Relaxed crystal structures

LiMnAsO4 (Pnma), relaxed in r2SCAN+U:
{"group": "Pnma", "cell": {"a": 10.734, "b": 6.164, "c": 4.916}, "sites": [["Li", "4a", 0, 0, 0], ["Mn", "4c", 0.2229, 0.25, 0.4839], ["As", "4c", 0.4101, 0.25, 0.9249], ["O", "4c", 0.0538, 0.25, 0.7169], ["O", "4c", 0.407, 0.25, 0.2657], ["O", "8d", 0.1638, 0.5358, 0.2752]]}

KMnO4 (Pnma), relaxed in r2SCAN+U:
{"group": "Pnma", "cell": {"a": 9.041, "b": 5.644, "c": 7.362}, "sites": [["K", "4c", 0.1817, 0.25, 0.1569], ["Mn", "4c", 0.0627, 0.25, 0.6926], ["O", "4c", 0.9027, 0.25, 0.6025], ["O", "4c", 0.1873, 0.25, 0.5397], ["O", "8d", 0.081, 0.0192, 0.8165]]}

KMnBO3 (P213), relaxed in r2SCAN+U:
{"group": "P2_13", "cell": {"a": 7.024}, "sites": [["K", "4a", 0.1208, 0.1208, 0.1208], ["Mn", "4a", 0.8478, 0.8478, 0.8478], ["B", "4a", 0.4208, 0.4208, 0.4208], ["O", "12b", 0.4367, 0.272, 0.5482]]}

KMnO2 (I-42d), relaxed in r2SCAN+U:
{"group": "I-42d", "cell": {"a": 5.934, "c": 6.63}, "sites": [["Mn", "4a", 0, 0, 0], ["K", "4b", 0, 0, 0.5], ["O", "8d", 0.1376, 0.25, 0.125]]}

K6Mn9Te4O24 (P-1), relaxed in r2SCAN+U:
{"group": "P-1", "cell": {"a": 5.473, "b": 19.296, "c": 7.793, "alpha": 51.17, "beta": 96.2, "gamma": 90.85}, "sites": [["Mn", "1b", 0, 0, 0.5], ["Te", "2i", 0.2438, 0.114, 0.0586], ["Te", "2i", 0.7486, 0.3747, 0.01], ["Mn", "2i", 0.7314, 0.0413, 0.0314], ["Mn", "2i", 0.7392, 0.2024, 0.0419], ["Mn", "2i", 0.2505, 0.2862, 0.0402], ["Mn", "2i", 0.2495, 0.4582, 0.0005], ["O", "2i", 0.5733, 0.0729, 0.22], ["O", "2i", 0.1134, 0.1386, 0.2429], ["O", "2i", 0.0943, 0.9998, 0.2478], ["O", "2i", 0.9233, 0.1602, 0.8747], ["O", "2i", 0.3491, 0.0821, 0.8861], ["O", "2i", 0.3582, 0.2337, 0.8768], ["O", "2i", 0.0701, 0.3327, 0.1886], ["O", "2i", 0.6292, 0.4067, 0.1815], ["O", "2i", 0.6251, 0.2572, 0.1961], ["O", "2i", 0.428, 0.4172, 0.8321], ["O", "2i", 0.874, 0.3384, 0.8486], ["O", "2i", 0.8713, 0.4934, 0.8228], ["K", "2i", -0.0039, 0.1656, 0.5287], ["K", "2i", 0.9996, 0.3331, 0.5261], ["K", "2i", 0.5013, 0.4109, 0.5093]]}

K2Mn2TeO6 (C2/m), relaxed in r2SCAN+U:
{"group": "C2/m", "cell": {"a": 5.575, "b": 9.429, "c": 6.514, "beta": 108.66}, "sites": [["Te", "2a", 0, 0, 0], ["Mn", "4g", 0, 0.3355, 0], ["K", "4h", 0, 0.1776, 0.5], ["O", "4i", 0.7699, 0, 0.1711], ["O", "8j", 0.2089, 0.1503, 0.1744]]}

K7Mn7Sb3O18 (P-1), relaxed in r2SCAN+U:
{"group": "P-1", "cell": {"a": 5.61, "b": 28.9, "c": 7.748, "alpha": 50.62, "beta": 97.58, "gamma": 90.11}, "sites": [["Sb", "1a", 0, 0, 0], ["Sb", "2i", 0.5039, 0.1546, 0.0522], ["Sb", "2i", 0.0073, 0.3287, 0.0195], ["Sb", "1e", 0.5, 0.5, 0], ["Mn", "2i", 0.2582, 0.9733, 0.4696], ["Mn", "2i", 0.5103, 0.0473, 0.0339], ["Mn", "2i", 0.0041, 0.101, 0.0525], ["Mn", "2i", 0.0111, 0.214, 0.0381], ["Mn", "2i", 0.5071, 0.2722, 0.0239], ["Mn", "2i", 0.5053, 0.3853, 0.0141], ["Mn", "2i", 0.0026, 0.4428, 0.0081], ["O", "2i", 0.3359, 0.9667, 0.1855], ["O", "2i", 0.9183, 0.0087, 0.2313], ["O", "2i", 0.8778, 0.9209, 0.1482], ["O", "2i", 0.8273, 0.1169, 0.2544], ["O", "2i", 0.381, 0.1799, 0.2122], ["O", "2i", 0.4122, 0.0647, 0.2647], ["O", "2i", 0.1705, 0.1843, 0.8666], ["O", "2i", 0.6239, 0.1356, 0.869], ["O", "2i", 0.6377, 0.2359, 0.8635], ["O", "2i", 0.3432, 0.2969, 0.2081], ["O", "2i", 0.8851, 0.3493, 0.2004], ["O", "2i", 0.8872, 0.2468, 0.206], ["O", "2i", 0.6712, 0.3602, 0.83], ["O", "2i", 0.1288, 0.3074, 0.8394], ["O", "2i", 0.1262, 0.411, 0.8311], ["O", "2i", 0.8355, 0.4686, 0.1892], ["O", "2i", 0.3767, 0.5214, 0.1778], ["O", "2i", 0.3808, 0.4173, 0.1892], ["K", "2i", 0.7633, 0.1385, 0.5212], ["K", "2i", 0.2658, 0.1764, 0.5328], ["K", "2i", 0.7614, 0.2409, 0.5357], ["K", "2i", 0.2601, 0.2991, 0.5307], ["K", "2i", 0.7545, 0.3539, 0.5149], ["K", "2i", 0.2524, 0.4141, 0.5089], ["K", "2i", 0.7512, 0.4744, 0.5045]]}

K3Mn2SbO6 (C2/m), relaxed in r2SCAN+U:
{"group": "C2/m", "cell": {"a": 5.621, "b": 9.743, "c": 6.324, "beta": 107.09}, "sites": [["Sb", "2a", 0, 0, 0], ["Mn", "4g", 0, 0.3339, 0], ["K", "4h", 0, 0.1754, 0.5], ["K", "2d", 0, 0.5, 0.5], ["O", "4i", 0.7589, 0, 0.1841], ["O", "8j", 0.2126, 0.1517, 0.18]]}

K6Mn7Sb3O18 (P-1), relaxed in r2SCAN+U:
{"group": "P-1", "cell": {"a": 5.561, "b": 28.402, "c": 10.086, "alpha": 38, "beta": 95.4, "gamma": 89.03}, "sites": [["Sb", "1a", 0, 0, 0], ["Sb", "2i", 0.4962, 0.1483, 0.0682], ["Sb", "2i", 0.0074, 0.3365, 0.0096], ["Sb", "1e", 0.5, 0.5, 0], ["Mn", "2i", 0.2519, 0.0276, 0.4898], ["Mn", "2i", 0.4973, 0.0499, 0.0177], ["Mn", "2i", -0.0128, 0.1023, 0.032], ["Mn", "2i", 0.0138, 0.2166, 0.0422], ["Mn", "2i", 0.5111, 0.2832, 0.013], ["Mn", "2i", 0.5004, 0.3954, -0.009], ["Mn", "2i", 0.0006, 0.4491, -0.0073], ["O", "2i", 0.3358, 0.9454, 0.1802], ["O", "2i", 0.8726, 0.9941, 0.1949], ["O", "2i", 0.8813, 0.9017, 0.1538], ["O", "2i", 0.8389, 0.0829, 0.2737], ["O", "2i", 0.3491, 0.1366, 0.2722], ["O", "2i", 0.3981, 0.0418, 0.2663], ["O", "2i", 0.1579, 0.1971, 0.8999], ["O", "2i", 0.6062, 0.1544, 0.8757], ["O", "2i", 0.6301, 0.2408, 0.9275], ["O", "2i", 0.3461, 0.2886, 0.1857], ["O", "2i", 0.9, 0.3501, 0.1659], ["O", "2i", 0.8854, 0.2356, 0.2084], ["O", "2i", 0.6731, 0.3861, 0.8231], ["O", "2i", 0.1289, 0.327, 0.8509], ["O", "2i", 0.1088, 0.4421, 0.8247], ["O", "2i", 0.8683, 0.4563, 0.1548], ["O", "2i", 0.3948, 0.495, 0.1932], ["O", "2i", 0.4013, 0.3997, 0.1797], ["K", "2i", 0.7621, 0.0963, 0.4966], ["K", "2i", 0.2704, 0.1438, 0.521], ["K", "2i", 0.7374, 0.2158, 0.5143], ["K", "2i", 0.2392, 0.2828, 0.5164], ["K", "2i", 0.7555, 0.3779, 0.5374], ["K", "2i", 0.2662, 0.4634, 0.5041]]}

K6Mn7Sb3O18 (P-1), relaxed in r2SCAN+U:
{"group": "P-1", "cell": {"a": 5.593, "b": 28.195, "c": 7.679, "alpha": 51.9, "beta": 97.82, "gamma": 90.16}, "sites": [["Sb", "1a", 0, 0, 0], ["Sb", "2i", 0.5046, 0.1543, 0.0707], ["Sb", "2i", 0.0088, 0.3305, 0.0316], ["Sb", "1e", 0.5, 0.5, 0], ["Mn", "2i", 0.2577, 0.9729, 0.4606], ["Mn", "2i", 0.5121, 0.047, 0.039], ["Mn", "2i", 0.0046, 0.1016, 0.0636], ["Mn", "2i", 0.0112, 0.2139, 0.0559], ["Mn", "2i", 0.5108, 0.2724, 0.0433], ["Mn", "2i", 0.5113, 0.3849, 0.0323], ["Mn", "2i", 0.0064, 0.4433, 0.0136], ["O", "2i", 0.3343, 0.9656, 0.1898], ["O", "2i", 0.9123, 0.0096, 0.2287], ["O", "2i", 0.8726, 0.921, 0.1397], ["O", "2i", 0.8286, 0.1168, 0.2727], ["O", "2i", 0.3774, 0.1803, 0.2326], ["O", "2i", 0.4113, 0.0653, 0.2704], ["O", "2i", 0.1711, 0.1857, 0.8814], ["O", "2i", 0.6277, 0.137, 0.8805], ["O", "2i", 0.6395, 0.2349, 0.8955], ["O", "2i", 0.3426, 0.3013, 0.2191], ["O", "2i", 0.9049, 0.3627, 0.1934], ["O", "2i", 0.89, 0.2503, 0.2327], ["O", "2i", 0.6717, 0.3603, 0.8557], ["O", "2i", 0.1302, 0.3096, 0.855], ["O", "2i", 0.1176, 0.4179, 0.8458], ["O", "2i", 0.866, 0.4754, 0.1598], ["O", "2i", 0.387, 0.5213, 0.1807], ["O", "2i", 0.3953, 0.4182, 0.1995], ["K", "2i", 0.7635, 0.1422, 0.5382], ["K", "2i", 0.2672, 0.1789, 0.5507], ["K", "2i", 0.7703, 0.2547, 0.5506], ["K", "2i", 0.2734, 0.304, 0.5506], ["K", "2i", 0.2639, 0.4128, 0.5259], ["K", "2i", 0.7557, 0.4653, 0.5087]]}

K6Mn7Sb3O18 (P-1), relaxed in r2SCAN+U:
{"group": "P-1", "cell": {"a": 5.457, "b": 29.266, "c": 13.064, "alpha": 27.99, "beta": 96.79, "gamma": 92.51}, "sites": [["Sb", "1a", 0, 0, 0], ["Sb", "2i", 0.496, 0.1492, 0.0568], ["Sb", "2i", 0.0078, 0.3419, -0.0126], ["Sb", "1e", 0.5, 0.5, 0], ["Mn", "2i", 0.2455, 0.9836, 0.4811], ["Mn", "2i", 0.5125, 0.0541, -0.0043], ["Mn", "2i", 0.0096, 0.1003, 0.0208], ["Mn", "2i", 0.0019, 0.2178, 0.0261], ["Mn", "2i", 0.5018, 0.2795, 0.006], ["Mn", "2i", 0.5123, 0.3984, -0.02], ["Mn", "2i", 0.0167, 0.4521, -0.0225], ["O", "2i", 0.3407, 0.9281, 0.1823], ["O", "2i", 0.8805, 0.9727, 0.1907], ["O", "2i", 0.8675, 0.883, 0.1614], ["O", "2i", 0.8391, 0.0725, 0.272], ["O", "2i", 0.3909, 0.12, 0.2561], ["O", "2i", 0.3427, 0.0238, 0.262], ["O", "2i", 0.156, 0.2169, 0.8776], ["O", "2i", 0.6225, 0.1572, 0.9058], ["O", "2i", 0.6226, 0.2696, 0.8713], ["O", "2i", 0.3445, 0.2702, 0.1778], ["O", "2i", 0.9043, 0.3347, 0.1489], ["O", "2i", 0.8769, 0.2159, 0.1896], ["O", "2i", 0.6651, 0.4069, 0.8162], ["O", "2i", 0.1248, 0.3486, 0.8354], ["O", "2i", 0.1344, 0.4647, 0.7998], ["O", "2i", 0.84, 0.4341, 0.192], ["O", "2i", 0.3411, 0.4839, 0.1623], ["O", "2i", 0.3569, 0.3845, 0.167], ["K", "2i", 0.2455, 0.0902, 0.5052], ["K", "2i", 0.7425, 0.1572, 0.4798], ["K", "2i", 0.2692, 0.2071, 0.4963], ["K", "2i", 0.2295, 0.3007, 0.524], ["K", "2i", 0.7532, 0.3513, 0.5381], ["K", "2i", 0.7328, 0.4684, 0.508]]}

K6Mn7Sb3O18 (P1), relaxed in r2SCAN+U:
{"group": "P1", "cell": {"a": 5.506, "b": 9.158, "c": 9.84, "alpha": 78.59, "beta": 83.4, "gamma": 80.16}, "sites": [["K", "1a", 0, 0, 0], ["K", "1a", 0.129, 0.7937, 0.7852], ["K", "1a", 0.3164, 0.3717, 0.3698], ["K", "1a", 0.4583, 0.1167, 0.1238], ["K", "1a", 0.6608, 0.6955, 0.7021], ["K", "1a", 0.7922, 0.4882, 0.4928], ["Mn", "1a", 0.1779, 0.1925, 0.6955], ["Mn", "1a", 0.273, 0.9831, 0.4513], ["Mn", "1a", 0.5157, 0.517, 0.0335], ["Mn", "1a", 0.6074, 0.2964, 0.7974], ["Mn", "1a", 0.8402, 0.8571, 0.3496], ["Mn", "1a", 0.8773, 0.2584, 0.2439], ["Mn", "1a", 0.9629, 0.6269, 0.1391], ["Sb", "1a", 0.0662, 0.4004, 0.926], ["Sb", "1a", 0.4015, 0.74, 0.2493], ["Sb", "1a", 0.7171, 0.0908, 0.56], ["O", "1a", 0.1097, 0.6485, 0.337], ["O", "1a", 0.1542, 0.9369, 0.261], ["O", "1a", 0.1647, 0.389, 0.1233], ["O", "1a", 0.2802, 0.2082, 0.8939], ["O", "1a", 0.2965, 0.7315, 0.0654], ["O", "1a", 0.3623, 0.499, 0.8502], ["O", "1a", 0.4241, 0.9906, 0.6369], ["O", "1a", 0.5079, 0.2807, 0.598], ["O", "1a", 0.5351, 0.7713, 0.4255], ["O", "1a", 0.6119, 0.1072, 0.3645], ["O", "1a", 0.6269, 0.5417, 0.2394], ["O", "1a", 0.7078, 0.8399, 0.1762], ["O", "1a", 0.7889, 0.2919, 0.0365], ["O", "1a", 0.8579, 0.5965, 0.9445], ["O", "1a", 0.8636, 0.0794, 0.737], ["O", "1a", 0.9231, 0.8914, 0.5283], ["O", "1a", 0.9292, 0.3986, 0.7477], ["O", "1a", 0.993, 0.1972, 0.4491]]}
